Relaxed surfaces of LiTe2In2P (I-4m2)

Miller indices refer to the conventional cell with roughly a = 4.3 Å, c = 19.6 Å. A slab's termination, or an adsorbate's site, needn't be the most stable one. Unless it was free, the lattice is the bulk crystal's, which may come from another functional.

A (001) slab (8 In, 4 Li, 4 P and 8 Te atoms), relaxed in r2SCAN+rVV10:
24
Lattice="6.1215 0 0 0 6.1215 0 0 0 33.4498" pbc="T T F"
Li 0 0 7.927
Te 1.71 1.71 8.779
Te 4.412 4.412 8.779
In 3.061 0 10.534
In 0 3.061 10.534
P 4.605 1.516 11.947
P 1.516 4.605 11.947
In 3.061 3.061 13.333
In 0 0 13.378
Te 1.541 1.541 15.103
Te 4.581 4.581 15.103
Li 3.061 0 16.725
Li 0 3.061 16.725
Te 4.602 1.52 18.347
Te 1.52 4.602 18.347
In 0 0 20.117
In 3.061 3.061 20.071
P 1.545 1.545 21.503
P 4.577 4.577 21.503
In 3.061 0 22.916
In 0 3.061 22.916
Te 4.771 1.351 24.671
Te 1.351 4.771 24.671
Li 3.061 3.061 25.522

A (001) slab (4 In, 2 Li, 2 P and 4 Te atoms), relaxed in r2SCAN+rVV10 with the first 6 atoms held:
12
Lattice="4.3286 0 0 0 4.3286 0 0 0 31.8287" pbc="T T F"
P 2.164 0 11.947
In 0 0 13.357
Te 0 2.164 15.104
Li 2.164 2.164 16.725
Te 2.164 0 18.346
In 0 0 20.093
Li 0 0 7.315
Te 0 2.164 8.722
In 2.164 2.164 10.58
P 0 2.164 21.478
In 2.164 2.164 22.922
Te 2.164 0 24.663

A (116) slab (10 In, 5 Li, 5 P and 10 Te atoms), relaxed in r2SCAN+rVV10:
30
Lattice="6.1215 0 0 0 13.2518 0 0 0 23.4212" pbc="T T F"
Te 4.646 6.82 6.741
Te 4.509 11.518 7.154
P 4.488 2.388 7.302
Li 5.889 9.121 7.385
In 5.647 4.569 7.777
In 5.908 0.486 8.018
Li 3.298 7.003 9.097
Te 1.624 9.167 9.354
In 3.133 2.379 9.485
Te 1.697 4.78 9.495
In 3.176 11.454 9.613
P 1.642 0.285 9.705
Te 4.636 6.975 11.556
Li 0.146 4.768 11.711
In 0.073 9.281 11.657
P 4.693 11.394 11.711
In 0.073 0.256 11.764
Te 4.636 2.562 11.865
P 1.642 9.252 13.716
In 3.176 11.335 13.808
Te 1.697 4.757 13.927
In 3.133 7.158 13.937
Te 1.624 0.37 14.067
Li 3.298 2.534 14.324
In 5.908 9.051 15.403
In 5.647 4.968 15.644
Li 5.889 0.416 16.036
P 4.488 7.149 16.119
Te 4.509 11.271 16.267
Te 4.646 2.717 16.68

A (100) slab (10 In, 5 Li, 5 P and 10 Te atoms), relaxed in r2SCAN+rVV10:
30
Lattice="4.3286 0 0 0 19.1098 0 0 0 22.9972" pbc="T T F"
Te 2.164 1.983 6.769
Te 2.164 7.691 6.774
P 2.164 14.436 7.08
Li 0 0.484 7.277
In 0 6.282 7.738
In 0 13.266 7.654
Li 2.164 9.385 9.14
In 2.164 3.088 9.207
Te 0 17.475 9.207
Te 0 11.026 9.313
In 2.164 15.714 9.315
P 0 4.549 9.483
Te 2.164 1.485 11.499
In 0 6.087 11.499
Te 2.164 7.885 11.499
In 0 12.827 11.499
P 2.164 14.28 11.499
Li 0 18.953 11.499
P 0 4.549 13.514
Te 0 11.026 13.684
In 2.164 15.714 13.682
In 2.164 3.088 13.79
Te 0 17.475 13.79
Li 2.164 9.385 13.857
In 0 6.282 15.259
In 0 13.266 15.343
Li 0 0.484 15.72
P 2.164 14.436 15.917
Te 2.164 1.983 16.229
Te 2.164 7.691 16.224
